Relaxed surfaces of Zr5Si3N (P63/mcm)

Miller indices refer to the conventional cell with roughly a = 7.9 Å, c = 5.6 Å. A slab's termination, or an adsorbate's site, needn't be the most stable one. Unless it was free, the lattice is the bulk crystal's, which may come from another functional.

A (11-22) slab with O added as an adsorbate (8 N, 1 O, 24 Si and 40 Zr atoms), relaxed in r2SCAN with the first 39 atoms held:
73
Lattice="9.7074 0 0 0 13.7185 0 0 0 23.2933" pbc="T T F"
Si 6.9 0 6.509
Zr 1.811 1.578 6.689
Si 5.814 4.122 6.663
Si 5.814 9.596 6.663
Zr 1.811 12.141 6.689
Zr 3.156 4.569 6.804
Zr 3.156 9.15 6.804
N 3.248 0 6.932
Zr 7.891 2.443 6.902
Zr 7.891 11.275 6.902
Zr 6.032 6.859 6.998
Si 0.544 4.038 7.196
Zr 0.529 6.859 7.189
N 8.06 6.859 7.205
Si 0.544 9.681 7.196
Si 9.278 0 7.338
Zr 4.842 1.573 7.642
Zr 4.842 12.145 7.642
Si 3.347 6.859 8.274
Zr 8.167 5.198 8.673
Zr 8.167 8.521 8.673
Si 2.739 2.76 9.005
Si 2.739 10.958 9.005
Zr 9.691 2.168 9.22
Zr 4.817 4.595 9.231
N 0.069 6.859 9.248
Zr 4.817 9.123 9.231
Zr 9.691 11.551 9.22
Zr 2.597 0 9.32
N 4.835 0 9.288
Zr 7.202 0 9.394
Si 6.97 2.773 9.506
Si 6.97 10.946 9.506
Zr 1.611 5.234 9.853
Si 6.277 6.859 9.891
Zr 1.611 8.485 9.853
Si 0.227 0 10.902
Zr 4.893 1.626 10.94
Zr 4.893 12.093 10.94
Si 9.206 4.092 11.24
Si 9.206 9.626 11.24
Zr 9.014 6.859 11.404
N 6.444 0 11.524
N 1.677 6.859 11.518
Zr 3.921 6.859 11.496
Zr 1.633 2.349 11.614
Zr 6.52 4.712 11.588
Zr 6.52 9.006 11.588
Zr 1.633 11.369 11.614
Si 3.791 4.065 11.839
Si 3.791 9.653 11.838
Si 2.925 0 12.125
Zr 8.021 1.655 12.076
Zr 8.021 12.064 12.076
Zr 1.671 5.3 13.164
Zr 1.671 8.419 13.164
Si 5.922 2.825 13.515
Si 6.941 6.859 13.526
Si 5.922 10.894 13.515
Zr 5.953 0 13.622
N 8.126 0 13.576
Zr 0.41 0 13.802
Zr 8.395 4.344 13.846
Zr 8.394 9.374 13.846
N 3.279 6.859 13.891
Zr 3.429 1.865 14.098
Zr 4.693 5.267 14.126
Zr 4.692 8.451 14.126
Zr 3.429 11.853 14.098
Si 0.844 2.724 14.277
Si 9.306 6.859 14.28
Si 0.844 10.995 14.276
O 4.129 0 14.856

A (11-22) slab (8 N, 24 Si and 40 Zr atoms), relaxed in r2SCAN with the first 39 atoms held:
72
Lattice="9.7074 0 0 0 13.7185 0 0 0 23.2933" pbc="T T F"
Si 6.9 0 6.509
Zr 1.811 1.578 6.689
Si 5.814 4.122 6.663
Si 5.814 9.596 6.663
Zr 1.811 12.141 6.689
Zr 3.156 4.569 6.804
Zr 3.156 9.15 6.804
N 3.248 0 6.932
Zr 7.891 2.443 6.902
Zr 7.891 11.275 6.902
Zr 6.032 6.859 6.998
Si 0.544 4.038 7.196
Zr 0.529 6.859 7.189
N 8.06 6.859 7.205
Si 0.544 9.681 7.196
Si 9.278 0 7.338
Zr 4.842 1.573 7.642
Zr 4.842 12.145 7.642
Si 3.347 6.859 8.274
Zr 8.167 5.198 8.673
Zr 8.167 8.521 8.673
Si 2.739 2.76 9.005
Si 2.739 10.958 9.005
Zr 9.691 2.168 9.22
Zr 4.817 4.595 9.231
N 0.069 6.859 9.248
Zr 4.817 9.123 9.231
Zr 9.691 11.551 9.22
Zr 2.597 0 9.32
N 4.835 0 9.288
Zr 7.202 0 9.394
Si 6.97 2.773 9.506
Si 6.97 10.946 9.506
Zr 1.611 5.234 9.853
Si 6.277 6.859 9.891
Zr 1.611 8.485 9.853
Si 0.227 0 10.902
Zr 4.893 1.626 10.94
Zr 4.893 12.093 10.94
Si 9.243 4.086 11.288
Si 9.243 9.633 11.288
Zr 9.009 6.859 11.4
N 6.435 0 11.546
N 1.667 6.859 11.506
Zr 3.906 6.859 11.476
Zr 1.687 2.264 11.563
Zr 6.521 4.693 11.574
Zr 6.521 9.026 11.574
Zr 1.687 11.455 11.563
Si 3.768 4.098 11.791
Si 3.767 9.62 11.791
Zr 8.044 1.662 12.122
Zr 8.044 12.056 12.123
Si 3.157 0 12.519
Zr 1.663 5.286 13.154
Zr 1.663 8.433 13.153
Si 6.935 6.859 13.459
Zr 5.975 0 13.604
N 8.153 0 13.585
Si 5.956 2.82 13.596
Si 5.957 10.898 13.596
Zr 0.473 0 13.795
Zr 8.32 4.414 13.89
N 3.257 6.859 13.864
Zr 8.32 9.304 13.89
Zr 3.346 2.287 13.993
Zr 3.346 11.432 13.993
Si 0.69 2.736 14.131
Zr 4.694 5.28 14.105
Zr 4.693 8.438 14.105
Si 0.689 10.983 14.131
Si 9.31 6.859 14.284

A (11-22) slab (8 N, 24 Si and 40 Zr atoms), relaxed in HSE06+D4 with the first 39 atoms held:
72
Lattice="9.7074 0 0 0 13.7185 0 0 0 23.2933" pbc="T T F"
Si 6.9 0 6.509
Zr 1.811 1.578 6.689
Si 5.814 4.122 6.663
Si 5.814 9.596 6.663
Zr 1.811 12.141 6.689
Zr 3.156 4.569 6.804
Zr 3.156 9.15 6.804
N 3.248 0 6.932
Zr 7.891 2.443 6.902
Zr 7.891 11.275 6.902
Zr 6.032 6.859 6.998
Si 0.544 4.038 7.196
Zr 0.529 6.859 7.189
N 8.06 6.859 7.205
Si 0.544 9.681 7.196
Si 9.278 0 7.338
Zr 4.842 1.573 7.642
Zr 4.842 12.145 7.642
Si 3.347 6.859 8.274
Zr 8.167 5.198 8.673
Zr 8.167 8.521 8.673
Si 2.739 2.76 9.005
Si 2.739 10.958 9.005
Zr 9.691 2.168 9.22
Zr 4.817 4.595 9.231
N 0.069 6.859 9.248
Zr 4.817 9.123 9.231
Zr 9.691 11.551 9.22
Zr 2.597 0 9.32
N 4.835 0 9.288
Zr 7.202 0 9.394
Si 6.97 2.773 9.506
Si 6.97 10.946 9.506
Zr 1.611 5.234 9.853
Si 6.277 6.859 9.891
Zr 1.611 8.485 9.853
Si 0.227 0 10.902
Zr 4.893 1.626 10.94
Zr 4.893 12.093 10.94
Si 9.229 4.085 11.25
Si 9.229 9.633 11.25
Zr 3.908 6.859 11.443
Zr 9.007 6.859 11.362
N 6.436 0 11.519
Zr 1.687 2.268 11.53
N 1.669 6.859 11.481
Zr 1.687 11.451 11.53
Zr 6.517 4.696 11.551
Zr 6.517 9.023 11.551
Si 3.757 4.105 11.748
Si 3.757 9.614 11.748
Zr 8.049 1.661 12.096
Zr 8.049 12.058 12.096
Si 3.142 0 12.459
Zr 1.667 5.292 13.106
Zr 1.667 8.427 13.106
Si 6.924 6.859 13.385
N 8.157 0 13.539
Si 5.95 2.821 13.539
Si 5.95 10.898 13.539
Zr 5.971 0 13.554
Zr 0.46 0 13.758
Zr 8.329 4.424 13.839
N 3.257 6.859 13.824
Zr 8.329 9.294 13.839
Zr 3.347 2.275 13.935
Zr 3.347 11.444 13.935
Zr 4.683 5.286 14.045
Zr 4.683 8.433 14.045
Si 0.689 2.741 14.065
Si 0.689 10.978 14.065
Si 9.32 6.859 14.22

A (11-22) slab with O added as an adsorbate (8 N, 1 O, 24 Si and 40 Zr atoms), relaxed in HSE06+D4 with the first 39 atoms held:
73
Lattice="9.7074 0 0 0 13.7185 0 0 0 23.2933" pbc="T T F"
Si 6.9 0 6.509
Zr 1.811 1.578 6.689
Si 5.814 4.122 6.663
Si 5.814 9.596 6.663
Zr 1.811 12.141 6.689
Zr 3.156 4.569 6.804
Zr 3.156 9.15 6.804
N 3.248 0 6.932
Zr 7.891 2.443 6.902
Zr 7.891 11.275 6.902
Zr 6.032 6.859 6.998
Si 0.544 4.038 7.196
Zr 0.529 6.859 7.189
N 8.06 6.859 7.205
Si 0.544 9.681 7.196
Si 9.278 0 7.338
Zr 4.842 1.573 7.642
Zr 4.842 12.145 7.642
Si 3.347 6.859 8.274
Zr 8.167 5.198 8.673
Zr 8.167 8.521 8.673
Si 2.739 2.76 9.005
Si 2.739 10.958 9.005
Zr 9.691 2.168 9.22
Zr 4.817 4.595 9.231
N 0.069 6.859 9.248
Zr 4.817 9.123 9.231
Zr 9.691 11.551 9.22
Zr 2.597 0 9.32
N 4.835 0 9.288
Zr 7.202 0 9.394
Si 6.97 2.773 9.506
Si 6.97 10.946 9.506
Zr 1.611 5.234 9.853
Si 6.277 6.859 9.891
Zr 1.611 8.485 9.853
Si 0.227 0 10.902
Zr 4.893 1.626 10.94
Zr 4.893 12.093 10.94
Si 9.195 4.084 11.2
Si 9.196 9.634 11.2
Zr 9.014 6.859 11.369
N 6.445 0 11.498
N 1.678 6.859 11.491
Zr 3.924 6.859 11.465
Zr 1.635 2.342 11.583
Zr 6.515 4.707 11.569
Zr 6.515 9.011 11.569
Zr 1.635 11.377 11.583
Si 3.773 4.073 11.78
Si 3.772 9.645 11.78
Si 2.925 0 12.093
Zr 8.019 1.651 12.051
Zr 8.019 12.068 12.051
Zr 1.677 5.304 13.117
Zr 1.677 8.415 13.116
Si 6.937 6.859 13.448
N 8.123 0 13.53
Si 5.924 2.823 13.47
Si 5.925 10.895 13.471
Zr 5.942 0 13.572
Zr 0.39 0 13.764
Zr 8.409 4.354 13.795
N 3.275 6.859 13.846
Zr 8.409 9.364 13.795
Zr 3.434 1.874 14.048
Zr 3.434 11.844 14.048
Zr 4.682 5.272 14.059
Zr 4.682 8.446 14.058
Si 0.844 2.724 14.21
Si 9.314 6.859 14.218
Si 0.843 10.995 14.21
O 4.111 0 14.771
